Relaxed point defects in TiSi2Cu6S9 (Imm2)

Each is one defect in a periodic cell, named by the atoms that it adds and removes. Nearby atoms may have rearranged, and its site needn't be the most stable one. Unless it was free, the lattice is the bulk crystal's, which may come from another functional.

One S vacancy (Cu18S26Si6Ti3, charge -2), loosely relaxed in r2SCAN:
53
Lattice="10.9145 0 0 5.4573 -5.5997 -7.848 5.4573 5.5997 -7.848" pbc="T T T"
Si 16.384 -1.771 -13.174
Cu 9.173 -1.807 -13.067
Cu 12.708 -1.8 -13.032
Cu 9.171 1.791 -13.016
Cu 12.698 1.78 -12.977
S 16.358 0.021 -11.839
S 9.09 -0.021 -11.695
S 12.677 -0.021 -11.608
Cu 7.269 -3.735 -10.422
Cu 14.569 -3.687 -10.418
Cu 7.25 3.675 -10.388
Cu 14.632 3.687 -10.419
Cu 7.326 -0.036 -10.294
Ti 10.852 0.019 -10.332
Cu 14.559 -0.027 -10.302
S 10.936 -2.102 -9.194
S 10.933 2.132 -9.172
S 14.675 1.879 -9.058
S 7.19 -1.905 -9.044
S 14.683 -1.876 -9.026
S 7.179 1.865 -9.041
Ti 16.332 -5.552 -7.865
Cu 9.082 -1.973 -7.807
Cu 12.819 -1.917 -7.79
Cu 9.091 1.883 -7.801
Cu 12.796 1.883 -7.816
Cu 9.118 5.579 -7.839
Cu 12.756 5.588 -7.837
Si 5.472 1.602 -7.675
Si 5.502 -1.587 -7.649
S 5.486 -3.664 -6.565
S 9.099 -0.038 -6.61
S 5.484 3.72 -6.63
S 12.698 -3.764 -6.459
S 12.622 0.001 -6.525
S 9.146 3.774 -6.458
S 12.691 3.773 -6.47
S 9.133 -3.784 -6.437
Si 10.926 -3.802 -5.331
Ti 10.828 0.04 -5.167
Cu 7.596 -0.011 -4.992
Cu 14.046 -0.009 -4.829
S 10.934 -2.059 -4.016
S 10.923 2.12 -3.967
S 3.697 -1.908 -3.865
S 7.231 -1.891 -3.87
S 3.704 1.924 -3.91
S 7.22 1.899 -3.91
Si 5.461 1.835 -2.757
Si 5.465 -1.801 -2.737
S 5.446 0.032 -1.451
S 9.06 0.001 -1.384
S 1.811 -0.008 -1.32

One S vacancy (Cu18S26Si6Ti3, charge -1, atomic moments summing to 0.7 μB), relaxed in r2SCAN:
53
Lattice="10.9145 0 0 5.4573 -5.5997 -7.848 5.4573 5.5997 -7.848" pbc="T T T"
Cu 18.231 -0.009 -15.674
Ti 10.865 0.051 -15.587
Si 16.385 -1.778 -13.181
Cu 9.204 -1.845 -13.09
Cu 12.688 -1.827 -13.054
Cu 9.208 1.826 -13.062
Cu 12.662 1.826 -13.035
S 16.368 0.025 -11.862
S 9.108 -0.013 -11.785
S 12.655 0 -11.694
Cu 14.576 -3.731 -10.402
Cu 7.35 -0.015 -10.384
Ti 10.849 0.035 -10.386
Cu 14.548 -0.022 -10.412
Cu 7.232 3.711 -10.358
Cu 14.599 3.659 -10.358
S 10.932 -2.066 -9.204
S 10.948 2.105 -9.154
S 7.218 -1.866 -9.101
S 14.629 -1.847 -9.087
S 7.215 1.837 -9.061
S 14.637 1.811 -9.052
Si 5.48 -1.517 -7.865
Cu 9.089 -1.939 -7.808
Cu 12.796 -1.901 -7.778
Si 5.483 1.53 -7.819
Cu 9.113 1.867 -7.78
Cu 12.784 1.864 -7.753
Cu 9.102 5.577 -7.814
S 5.486 3.573 -6.666
S 5.478 -3.467 -6.63
S 9.117 -0.036 -6.571
S 9.132 -3.762 -6.453
S 12.695 -3.75 -6.465
S 12.624 -0.015 -6.476
S 9.144 3.761 -6.455
S 12.698 3.77 -6.466
Si 10.922 -3.788 -5.341
Ti 10.837 0.028 -5.11
Cu 7.71 -0.004 -4.876
Cu 13.968 -0.028 -4.713
S 10.909 -2.081 -3.971
S 3.71 1.916 -3.883
S 7.229 1.91 -3.872
S 10.925 2.129 -3.95
S 3.691 -1.931 -3.808
S 7.234 -1.895 -3.832
Si 5.468 -1.805 -2.693
Si 5.465 1.831 -2.724
Cu 1.82 1.831 -2.567
S 5.444 0.031 -1.413
S 9.114 -0.016 -1.325
S 1.758 -0.002 -1.245

One Ti vacancy (Cu18S27Si6Ti2, charge -2, atomic moments summing to 1.7 μB), relaxed in r2SCAN:
53
Lattice="10.9145 0 0 5.4573 -5.5997 -7.848 5.4573 5.5997 -7.848" pbc="T T T"
Cu 14.567 -0.01 -15.643
Cu 18.208 -0.015 -15.647
Ti 10.847 0.037 -15.533
Si 16.39 -1.779 -13.15
Cu 9.134 -1.854 -12.958
Cu 9.154 1.78 -12.969
Cu 12.749 -1.845 -12.933
Cu 12.724 1.757 -12.91
S 9.228 -0.025 -11.762
S 16.368 0.036 -11.832
S 12.544 -0.031 -11.667
Si 10.9 -3.701 -10.45
Cu 7.416 -0.009 -10.541
Cu 14.422 0.006 -10.51
Si 10.906 3.707 -10.458
Cu 7.309 3.708 -10.363
Cu 14.548 3.681 -10.377
Cu 7.309 -3.738 -10.348
Cu 14.576 -3.716 -10.349
S 10.919 -2.026 -9.231
S 10.922 2.052 -9.205
S 7.246 -1.806 -9.101
S 14.595 -1.794 -9.085
S 7.245 1.829 -9.088
S 14.581 1.828 -9.07
Si 16.39 -1.785 -7.975
Si 16.386 1.81 -7.977
Cu 9.152 -1.921 -7.802
Cu 12.713 -1.909 -7.804
Cu 9.162 1.882 -7.77
Cu 12.689 1.88 -7.762
S 5.479 -3.441 -6.563
S 5.451 0.024 -6.64
S 5.453 3.497 -6.596
S 9.091 -0.019 -6.549
S 12.652 -0.013 -6.475
S 9.131 -3.743 -6.438
S 12.706 -3.738 -6.441
S 9.144 3.764 -6.427
S 12.7 3.757 -6.43
Si 10.925 -3.771 -5.335
Cu 3.64 -0.032 -5.188
Ti 10.851 0.036 -5.169
Cu 7.322 -0.002 -5.142
S 10.917 -2.046 -3.971
S 10.932 2.11 -3.933
S 7.205 -1.859 -3.836
S 3.701 -1.85 -3.832
S 3.703 1.824 -3.832
S 7.214 1.857 -3.8
S 5.449 0.007 -1.388
S 9.124 -0.016 -1.284
S 1.721 -0.007 -1.196

One Ti vacancy (Cu18S27Si6Ti2, charge -1, atomic moments summing to 2.5 μB), loosely relaxed in r2SCAN:
53
Lattice="10.9145 0 0 5.4573 -5.5997 -7.848 5.4573 5.5997 -7.848" pbc="T T T"
Ti 10.852 0.039 -15.571
Cu 14.564 -0.012 -15.649
Cu 18.212 0.005 -15.648
Si 16.372 -1.784 -13.139
Cu 9.139 1.778 -12.952
Cu 9.082 -1.876 -12.925
Cu 12.772 -1.885 -12.943
Cu 12.729 1.767 -12.929
S 16.364 0.032 -11.83
S 9.218 -0.019 -11.737
S 12.597 -0.041 -11.725
Si 10.921 -3.72 -10.451
Cu 7.419 0.002 -10.5
Cu 14.409 0.006 -10.492
Si 10.913 3.704 -10.469
Cu 7.309 3.706 -10.368
Cu 14.55 3.67 -10.384
Cu 7.303 -3.732 -10.339
Cu 14.578 -3.714 -10.337
S 10.927 -2.041 -9.237
S 10.932 2.038 -9.217
S 7.239 -1.805 -9.09
S 14.588 -1.796 -9.076
S 7.244 1.838 -9.078
S 14.581 1.831 -9.064
Si 16.381 -1.777 -7.963
Si 16.379 1.819 -7.961
Cu 9.156 -1.913 -7.811
Cu 12.705 -1.891 -7.79
Cu 9.175 1.885 -7.783
Cu 12.686 1.917 -7.757
S 5.473 -3.452 -6.575
S 5.461 0.032 -6.631
S 9.098 -0.016 -6.555
S 5.451 3.523 -6.589
S 9.123 -3.744 -6.453
S 12.663 0.011 -6.475
S 12.701 -3.732 -6.442
S 9.141 3.76 -6.443
S 12.693 3.782 -6.429
Si 10.913 -3.771 -5.335
Cu 3.636 -0.025 -5.173
Ti 10.85 0.036 -5.168
Cu 7.338 -0.015 -5.145
S 10.917 -2.051 -3.976
S 10.928 2.108 -3.932
S 3.696 -1.857 -3.842
S 7.21 -1.867 -3.84
S 3.698 1.828 -3.815
S 7.228 1.838 -3.803
S 5.45 -0.009 -1.383
S 9.12 -0.027 -1.298
S 1.729 -0.011 -1.218

One Ti vacancy (Cu18S27Si6Ti2, charge -3, atomic moments summing to 0.8 μB), relaxed in r2SCAN:
53
Lattice="10.9145 0 0 5.4573 -5.5997 -7.848 5.4573 5.5997 -7.848" pbc="T T T"
Cu 14.564 -0.017 -15.631
Cu 18.207 -0.013 -15.638
Ti 10.847 0.025 -15.47
Si 16.371 -1.787 -13.161
Cu 9.155 -1.834 -12.96
Cu 9.157 1.777 -12.965
Cu 12.702 -1.81 -12.936
Cu 12.689 1.758 -12.95
S 16.365 0.037 -11.847
S 9.276 -0.018 -11.736
S 12.541 -0.012 -11.675
Cu 7.418 -0.01 -10.574
Si 10.921 -3.706 -10.467
Cu 14.456 -0.024 -10.545
Si 10.918 3.715 -10.46
Cu 14.575 -3.729 -10.359
Cu 7.312 3.713 -10.351
Cu 14.559 3.685 -10.37
Cu 7.31 -3.742 -10.337
S 10.925 -2.033 -9.241
S 10.922 2.069 -9.204
S 7.246 -1.796 -9.107
S 14.593 -1.803 -9.09
S 7.242 1.819 -9.093
S 14.582 1.819 -9.076
Si 16.387 -1.786 -7.982
Si 16.38 1.812 -7.982
Cu 9.161 -1.93 -7.812
Cu 12.71 -1.906 -7.805
Cu 9.161 1.877 -7.771
Cu 12.691 1.882 -7.765
S 5.466 -3.423 -6.557
S 5.45 0.021 -6.645
S 9.1 -0.026 -6.559
S 5.463 3.468 -6.579
S 12.654 -0.01 -6.471
S 9.12 -3.738 -6.43
S 12.694 -3.73 -6.434
S 9.126 3.748 -6.418
S 12.692 3.756 -6.419
Si 10.913 -3.763 -5.334
Cu 3.644 -0.026 -5.183
Cu 7.323 -0.022 -5.173
Ti 10.846 0.041 -5.173
S 10.921 -2.033 -3.968
S 10.935 2.105 -3.931
S 3.701 -1.847 -3.826
S 7.209 -1.849 -3.825
S 3.704 1.833 -3.828
S 7.215 1.836 -3.822
S 5.445 0.014 -1.38
S 9.14 -0.013 -1.253
S 1.708 -0.005 -1.171

One Si vacancy (Cu18S27Si5Ti3, charge -4), loosely relaxed in r2SCAN:
53
Lattice="10.9145 0 0 5.4573 -5.5997 -7.848 5.4573 5.5997 -7.848" pbc="T T T"
Cu 9.127 -1.924 -12.995
Cu 12.774 -1.927 -12.983
Cu 12.738 1.975 -12.907
S 16.353 0.028 -11.895
S 9.055 -0.004 -11.813
S 12.737 -0.007 -11.752
Ti 10.879 0.094 -10.47
Cu 14.492 3.64 -10.495
Cu 7.287 0.034 -10.417
Cu 14.579 0.009 -10.396
Cu 7.304 -3.708 -10.341
Cu 14.584 -3.708 -10.344
S 10.916 -1.939 -9.213
S 10.95 1.829 -9.129
S 7.227 1.894 -9.069
S 7.214 -1.791 -9.048
S 14.6 -1.81 -9.018
S 14.602 1.861 -9.034
Si 16.378 -1.767 -7.868
Si 16.388 1.825 -7.924
Ti 16.293 -5.544 -7.788
Cu 9.165 1.812 -7.779
Cu 9.137 -1.896 -7.743
Cu 12.704 -1.868 -7.718
Cu 12.699 1.787 -7.737
S 5.488 -3.498 -6.552
S 5.447 0.042 -6.56
S 5.479 3.561 -6.582
S 9.113 -3.762 -6.468
S 12.689 -3.766 -6.475
S 9.077 -0.02 -6.474
S 9.151 3.761 -6.504
S 12.694 3.76 -6.5
S 12.67 -0.018 -6.365
Si 10.905 -3.766 -5.381
Si 10.924 3.812 -5.371
Cu 3.679 -3.651 -5.126
Cu 7.344 -0.151 -5.054
Cu 3.64 -0.137 -5.067
Ti 10.835 0.022 -5.093
S 10.901 -2.101 -3.988
S 10.933 2.163 -3.937
S 3.739 -1.896 -3.778
S 3.714 1.86 -3.806
S 7.22 1.863 -3.8
S 7.129 -1.881 -3.729
Cu 1.877 -1.878 -2.651
Si 5.47 1.81 -2.588
S 9.128 -0.058 -1.378
S 5.465 0.116 -1.396
S 1.735 -0.011 -1.26
Cu 7.303 0.019 -0.055
Cu 3.675 0.01 -0.038

One Si vacancy (Cu18S27Si5Ti3, charge -2, atomic moments summing to 1.7 μB), loosely relaxed in r2SCAN:
53
Lattice="10.9145 0 0 5.4573 -5.5997 -7.848 5.4573 5.5997 -7.848" pbc="T T T"
Ti 21.76 0.033 -15.632
Cu 9.132 -1.901 -13.006
Cu 12.771 -1.895 -12.974
Cu 9.105 1.944 -12.97
Cu 12.779 1.929 -12.976
S 16.371 0.022 -11.878
S 9.065 -0.001 -11.808
S 12.762 0.017 -11.743
Ti 10.88 0.057 -10.456
Cu 7.331 3.71 -10.47
Cu 14.417 3.661 -10.476
Cu 14.591 -3.725 -10.358
Cu 7.3 0.019 -10.41
Cu 14.593 0.003 -10.384
Cu 7.304 -3.717 -10.349
S 10.931 -1.971 -9.204
S 7.233 -1.808 -9.053
S 10.928 1.808 -9.128
S 7.234 1.873 -9.059
S 14.601 -1.824 -9.039
S 14.59 1.858 -9.04
Cu 12.734 -5.567 -7.882
Si 16.385 -1.768 -7.902
Si 16.382 1.819 -7.935
Cu 9.152 1.843 -7.754
Cu 9.145 -1.873 -7.744
Cu 12.725 -1.865 -7.725
Cu 12.695 1.814 -7.744
S 5.474 -3.496 -6.567
S 5.444 0.035 -6.593
S 5.478 3.551 -6.591
S 9.159 -3.742 -6.478
S 12.702 -3.748 -6.467
S 9.096 -0.008 -6.46
S 9.153 3.774 -6.49
S 12.696 3.764 -6.501
S 12.654 -0.01 -6.388
Si 10.933 3.813 -5.364
Si 10.929 -3.775 -5.339
Cu 3.583 -0.068 -5.067
Ti 10.85 0.024 -5.075
Cu 7.384 -0.138 -4.987
S 10.887 -2.099 -3.94
S 3.677 -1.866 -3.852
S 10.942 2.15 -3.94
S 7.096 -1.928 -3.784
S 3.712 1.882 -3.813
S 7.227 1.863 -3.817
Si 5.465 1.8 -2.593
S 9.113 -0.056 -1.354
S 5.464 0.087 -1.408
S 1.737 -0.013 -1.248
Cu 3.684 0.009 -0.032

One Si vacancy (Cu18S27Si5Ti3, charge -3, atomic moments summing to 0.8 μB), loosely relaxed in r2SCAN:
53
Lattice="10.9145 0 0 5.4573 -5.5997 -7.848 5.4573 5.5997 -7.848" pbc="T T T"
Cu 9.126 -1.914 -13.002
Cu 9.136 1.938 -12.977
Cu 12.724 1.92 -12.935
S 16.36 0.029 -11.883
S 9.054 -0.003 -11.813
S 12.741 -0.027 -11.747
Ti 10.879 0.08 -10.464
Cu 14.429 3.636 -10.501
Cu 14.596 -3.723 -10.352
Cu 7.29 0.024 -10.415
Cu 14.583 0.003 -10.398
Cu 7.307 -3.711 -10.345
S 10.919 -1.946 -9.201
S 10.938 1.817 -9.112
S 7.235 1.881 -9.064
S 7.229 -1.797 -9.046
S 14.596 -1.818 -9.027
S 14.588 1.853 -9.037
Si 16.381 -1.765 -7.892
Si 16.382 1.834 -7.938
Ti 16.3 -5.548 -7.802
Cu 9.153 1.822 -7.752
Cu 9.144 -1.892 -7.732
Cu 12.708 -1.863 -7.718
Cu 12.698 1.801 -7.726
S 5.485 -3.504 -6.575
S 5.446 0.049 -6.585
S 5.473 3.567 -6.592
S 9.127 -3.755 -6.451
S 12.693 -3.749 -6.46
S 9.151 3.77 -6.497
S 12.692 3.768 -6.5
S 9.101 -0.02 -6.45
S 12.657 -0.014 -6.36
Si 10.925 3.818 -5.367
Si 10.913 -3.764 -5.348
Cu 3.624 -0.092 -5.07
Ti 10.843 0.027 -5.062
Cu 7.312 3.667 -5.144
Cu 7.346 -0.122 -5.049
S 10.901 -2.096 -3.933
S 10.941 2.161 -3.939
S 3.761 -1.882 -3.837
S 7.096 -1.902 -3.81
S 3.717 1.874 -3.808
S 7.223 1.864 -3.8
Cu 1.924 -1.888 -2.647
Si 5.471 1.811 -2.585
S 9.115 -0.066 -1.373
S 5.461 0.111 -1.396
S 1.745 -0.015 -1.263
Cu 3.677 0.016 -0.03
Cu 7.291 0.033 -0.045

One Si vacancy (Cu18S27Si5Ti3, charge -1, atomic moments summing to 2.5 μB), loosely relaxed in r2SCAN:
53
Lattice="10.9145 0 0 5.4573 -5.5997 -7.848 5.4573 5.5997 -7.848" pbc="T T T"
Cu 9.124 -1.891 -12.987
Cu 12.769 -1.904 -12.972
Cu 12.788 1.937 -12.968
S 16.369 0.012 -11.871
S 9.059 0.033 -11.808
S 12.754 0.017 -11.753
Cu 14.418 3.642 -10.454
Cu 7.391 3.685 -10.466
Cu 7.305 -3.722 -10.35
Cu 14.591 -3.727 -10.351
Cu 7.309 0.001 -10.4
Ti 10.888 0.049 -10.445
Cu 14.576 -0.005 -10.391
S 10.918 -1.982 -9.202
S 7.233 -1.821 -9.053
S 10.937 1.801 -9.127
S 7.239 1.859 -9.059
S 14.588 -1.825 -9.038
S 14.586 1.844 -9.038
Cu 12.72 -5.561 -7.869
Si 16.377 -1.766 -7.91
Si 16.382 1.827 -7.94
Ti 16.323 -5.562 -7.809
Cu 9.153 1.85 -7.758
Cu 9.139 -1.884 -7.74
Cu 12.708 -1.841 -7.72
Cu 12.698 1.836 -7.737
S 5.467 -3.488 -6.565
S 5.44 0.045 -6.599
S 5.476 3.566 -6.599
S 9.146 -3.752 -6.478
S 12.679 -3.729 -6.473
S 9.095 -0.012 -6.478
S 9.147 3.771 -6.489
S 12.696 3.777 -6.489
S 12.653 0.011 -6.388
Si 10.925 3.807 -5.355
Si 10.912 -3.782 -5.323
Cu 3.607 -3.633 -5.13
Cu 3.577 -0.083 -5.054
Ti 10.839 0.01 -5.083
Cu 7.366 -0.098 -5.034
S 10.903 -2.11 -3.923
S 10.938 2.132 -3.944
S 3.75 -1.86 -3.823
S 7.145 -1.896 -3.825
S 3.709 1.876 -3.823
S 7.226 1.861 -3.81
Si 5.466 1.794 -2.59
S 5.463 0.076 -1.407
S 9.108 -0.058 -1.349
S 1.76 -0.035 -1.279
Cu 3.686 0.009 -0.028

One interstitial S atom (Cu18S28Si6Ti3, charge -2), loosely relaxed in r2SCAN:
55
Lattice="10.9145 0 0 5.4573 -5.5997 -7.848 5.4573 5.5997 -7.848" pbc="T T T"
Cu 18.166 0.017 -15.507
Cu 15.35 0.031 -15.358
Cu 12.719 -1.83 -13.076
Si 16.365 -1.759 -13.137
Cu 12.694 1.846 -13.056
Cu 9.141 -1.924 -12.973
Cu 9.138 1.925 -12.935
S 16.35 0.06 -11.862
S 9.116 0.002 -11.766
S 12.656 0.018 -11.712
Cu 7.298 0.028 -10.434
Cu 14.553 0.036 -10.425
Ti 10.865 0.07 -10.373
Cu 14.483 3.672 -10.375
Cu 14.515 -3.707 -10.268
Cu 7.574 -3.858 -9.856
Cu 7.566 3.88 -9.891
S 10.954 -2.008 -9.189
S 10.957 2.137 -9.157
S 7.21 -1.782 -9.044
S 14.566 -1.764 -9.028
S 7.234 1.852 -9.021
S 14.566 1.853 -9.017
Si 16.349 -1.766 -7.898
Si 16.359 1.903 -7.907
Cu 9.152 -1.833 -7.769
Cu 12.731 -1.826 -7.678
Cu 9.189 1.831 -7.708
Cu 12.71 1.859 -7.66
S 5.433 3.678 -6.673
S 5.421 -3.522 -6.64
S 5.433 0.07 -6.59
S 9.162 -3.701 -6.465
S 9.192 3.762 -6.453
S 12.699 -3.701 -6.414
S 9.128 -0.008 -6.432
S 12.698 3.767 -6.401
S 12.657 0.024 -6.338
Si 10.897 -3.744 -5.321
Cu 7.28 0.03 -5.178
Cu 3.668 0.019 -5.125
Ti 10.872 0.074 -4.927
S 10.815 -2.178 -3.97
S 7.21 -1.862 -3.924
S 7.247 1.941 -3.893
S 10.806 2.293 -3.915
S 3.66 -1.808 -3.749
S 3.669 1.877 -3.73
Si 5.494 -1.786 -2.733
S 11.695 0.02 -2.694
Si 5.51 1.89 -2.736
S 5.653 0.058 -1.505
S 8.932 -0.031 -1.28
S 2.377 -0.006 -0.516
Ti 11.059 0.139 -0.409

One interstitial S atom (Cu18S28Si6Ti3, charge -1, atomic moments summing to 0.8 μB), loosely relaxed in r2SCAN:
55
Lattice="10.9145 0 0 5.4573 -5.5997 -7.848 5.4573 5.5997 -7.848" pbc="T T T"
Cu 18.162 0.027 -15.511
Cu 15.225 0.006 -15.369
Si 16.399 -1.754 -13.115
Cu 9.166 -1.865 -12.992
Cu 12.73 -1.819 -13.041
Cu 12.657 1.852 -13.026
Cu 9.146 1.934 -12.944
S 9.126 0.027 -11.759
S 16.363 0.056 -11.839
S 12.658 0.023 -11.685
Cu 7.326 0.038 -10.416
Cu 14.557 0.039 -10.412
Ti 10.865 0.073 -10.354
Cu 14.526 -3.653 -10.331
Cu 14.465 3.715 -10.282
Cu 7.314 -3.802 -10.221
Cu 7.752 3.877 -9.788
S 10.935 -2.018 -9.184
S 10.987 2.138 -9.146
S 7.218 -1.78 -9.044
S 14.567 -1.762 -9.023
S 7.264 1.857 -9.009
S 14.584 1.856 -9.001
Si 16.359 -1.779 -7.905
Si 16.384 1.872 -7.905
Cu 9.134 -1.851 -7.75
Cu 12.724 -1.84 -7.69
Cu 9.224 1.843 -7.715
Cu 12.732 1.843 -7.642
S 5.475 3.669 -6.666
S 5.418 -3.547 -6.64
S 5.449 0.054 -6.583
S 9.129 -3.713 -6.444
S 12.693 -3.7 -6.404
S 9.145 0.002 -6.441
S 9.193 3.755 -6.419
S 12.709 3.773 -6.406
S 12.661 -0.001 -6.334
Si 10.893 -3.779 -5.329
Cu 7.299 0.015 -5.174
Cu 3.678 -0.002 -5.133
Ti 10.88 0.03 -4.942
S 10.706 -2.189 -4.007
S 7.229 -1.855 -3.894
S 7.236 1.932 -3.896
S 10.899 2.257 -3.874
S 3.699 1.895 -3.823
S 3.686 -1.811 -3.738
Si 5.513 -1.782 -2.713
Si 5.495 1.893 -2.737
S 11.654 -0.242 -2.615
S 5.624 0.067 -1.477
S 8.923 0.062 -1.274
S 2.361 0.289 -0.706
Ti 10.997 0.028 -0.32

One interstitial Ti atom (Cu18S27Si6Ti4, charge +4), loosely relaxed in r2SCAN:
55
Lattice="10.9145 0 0 5.4573 -5.5997 -7.848 5.4573 5.5997 -7.848" pbc="T T T"
Ti 12.883 -0.011 -14.26
Si 16.432 -1.78 -13.113
Si 16.448 1.794 -13.113
Cu 9.138 1.875 -12.962
Cu 12.762 1.994 -12.801
S 9.095 -0.026 -11.772
S 16.381 0.014 -11.807
S 12.712 -0.021 -11.72
Cu 14.597 -0.079 -10.364
Cu 7.336 0.008 -10.369
Ti 10.801 0.038 -10.366
Cu 14.538 3.506 -10.44
Cu 7.262 -3.755 -10.313
Cu 14.607 -3.749 -10.322
Cu 7.272 3.775 -10.297
S 10.917 -2.042 -9.218
S 10.932 2.113 -9.178
S 7.247 -1.84 -9.054
S 7.238 1.893 -9.055
S 14.602 -1.892 -9.005
S 14.565 1.79 -9.016
Si 16.409 -1.764 -7.905
Si 16.379 1.831 -7.941
Cu 12.856 -5.592 -7.845
Ti 15.982 -5.468 -7.84
Cu 9.131 -1.937 -7.774
Cu 9.134 1.865 -7.767
Cu 12.712 -1.899 -7.738
Cu 12.696 1.864 -7.704
S 9.123 -0.026 -6.571
S 5.444 0.053 -6.6
S 5.454 3.699 -6.598
S 12.709 -3.771 -6.469
S 5.517 -3.531 -6.501
S 12.662 -0.022 -6.473
S 9.126 3.789 -6.46
S 12.686 3.782 -6.474
S 9.135 -3.769 -6.434
Cu 7.32 0.006 -5.265
Cu 3.626 -0.025 -5.201
Ti 10.865 0.026 -5.161
Cu 3.654 3.664 -5.143
Cu 7.234 3.561 -5.029
S 10.927 -2.081 -3.965
S 10.914 2.114 -3.938
S 3.635 -1.824 -3.824
S 7.217 -1.752 -3.844
S 3.633 1.828 -3.84
S 7.24 1.781 -3.809
Si 5.426 -1.81 -2.717
Si 5.429 1.853 -2.741
S 8.989 -0.14 -1.542
S 5.553 0.035 -1.457
S 1.677 0.031 -1.074
Cu 3.852 0.028 -0.128

One interstitial Ti atom (Cu18S27Si6Ti4, charge +2, atomic moments summing to 1.6 μB), loosely relaxed in r2SCAN:
55
Lattice="10.9145 0 0 5.4573 -5.5997 -7.848 5.4573 5.5997 -7.848" pbc="T T T"
Cu 18.259 -0.01 -15.616
Ti 12.808 0.007 -14.298
Si 16.427 -1.778 -13.107
Si 16.433 1.806 -13.102
Cu 9.125 -1.927 -12.973
Cu 9.124 1.882 -12.92
Cu 12.699 2.016 -12.818
S 9.118 -0.027 -11.754
S 16.386 0.017 -11.798
S 12.708 -0.017 -11.727
Cu 7.342 -0.006 -10.375
Ti 10.831 0.04 -10.362
Cu 14.583 -0.039 -10.374
Cu 14.61 3.593 -10.363
Cu 7.284 -3.751 -10.331
Cu 14.651 -3.699 -10.321
Cu 7.299 3.711 -10.327
S 10.948 -2.044 -9.206
S 10.959 2.113 -9.168
S 7.26 -1.854 -9.056
S 14.616 -1.85 -9
S 14.597 1.812 -9.005
S 7.257 1.863 -9.047
Ti 16.098 -5.545 -7.91
Si 5.507 -1.79 -7.903
Si 16.406 1.811 -7.924
Cu 9.15 -1.934 -7.779
Cu 9.163 1.862 -7.768
Cu 12.743 -1.913 -7.715
Cu 12.721 1.847 -7.694
S 5.465 0.024 -6.585
S 9.137 -0.027 -6.566
S 5.478 3.639 -6.58
S 5.487 -3.566 -6.518
S 12.704 -3.77 -6.429
S 9.143 -3.742 -6.405
S 12.666 -0.027 -6.445
S 9.162 3.772 -6.446
S 12.697 3.765 -6.444
Cu 3.648 -0.021 -5.195
Cu 7.343 -0.009 -5.245
Ti 10.865 0.027 -5.141
Cu 7.261 3.542 -5.04
S 10.935 -2.068 -3.948
S 10.936 2.11 -3.925
S 3.677 -1.818 -3.814
S 7.257 -1.766 -3.808
S 3.674 1.832 -3.83
S 7.27 1.779 -3.796
Si 5.463 -1.799 -2.707
Si 5.463 1.848 -2.728
S 8.935 -0.053 -1.469
S 5.55 0.037 -1.445
S 1.772 -0.008 -1.152
Cu 3.879 0.039 -0.09

One interstitial Ti atom (Cu18S27Si6Ti4, charge +3, atomic moments summing to 0.8 μB), loosely relaxed in r2SCAN:
55
Lattice="10.9145 0 0 5.4573 -5.5997 -7.848 5.4573 5.5997 -7.848" pbc="T T T"
Ti 12.853 -0.003 -14.258
Si 16.423 -1.772 -13.124
Si 16.443 1.79 -13.125
Cu 9.107 -1.927 -12.981
Cu 9.141 1.875 -12.971
Cu 12.737 2.002 -12.811
S 9.1 -0.017 -11.763
S 16.383 0.014 -11.81
S 12.714 -0.018 -11.713
Cu 14.6 -0.064 -10.366
Cu 7.334 0.005 -10.369
Ti 10.812 0.041 -10.363
Cu 14.558 3.512 -10.443
Cu 7.257 -3.752 -10.315
Cu 14.633 -3.713 -10.319
Cu 7.272 3.764 -10.307
S 10.928 -2.041 -9.214
S 10.932 2.112 -9.18
S 7.241 -1.841 -9.051
S 7.229 1.89 -9.051
S 14.597 -1.868 -8.999
S 14.567 1.799 -9.014
Si 16.4 -1.754 -7.909
Si 16.373 1.828 -7.94
Ti 15.966 -5.501 -7.811
Cu 9.136 -1.932 -7.78
Cu 9.139 1.861 -7.773
Cu 12.712 -1.906 -7.725
Cu 12.69 1.855 -7.706
S 9.117 -0.026 -6.574
S 5.445 0.056 -6.596
S 5.458 3.661 -6.574
S 12.705 -3.786 -6.469
S 5.51 -3.52 -6.51
S 12.651 -0.022 -6.459
S 9.133 3.778 -6.468
S 12.685 3.781 -6.475
S 9.142 -3.767 -6.443
Cu 7.323 0.005 -5.259
Cu 3.63 -0.023 -5.201
Ti 10.85 0.028 -5.158
Cu 7.248 3.549 -5.022
S 10.926 -2.085 -3.973
S 10.919 2.121 -3.945
S 3.638 -1.825 -3.824
S 7.221 -1.759 -3.838
S 3.643 1.829 -3.829
S 7.254 1.774 -3.794
Si 5.432 -1.809 -2.723
Si 5.44 1.852 -2.736
S 9.016 -0.114 -1.554
S 5.55 0.028 -1.455
S 1.656 0.02 -1.082
Cu 3.831 0.02 -0.146
Cu 7.414 -0.007 -0.019
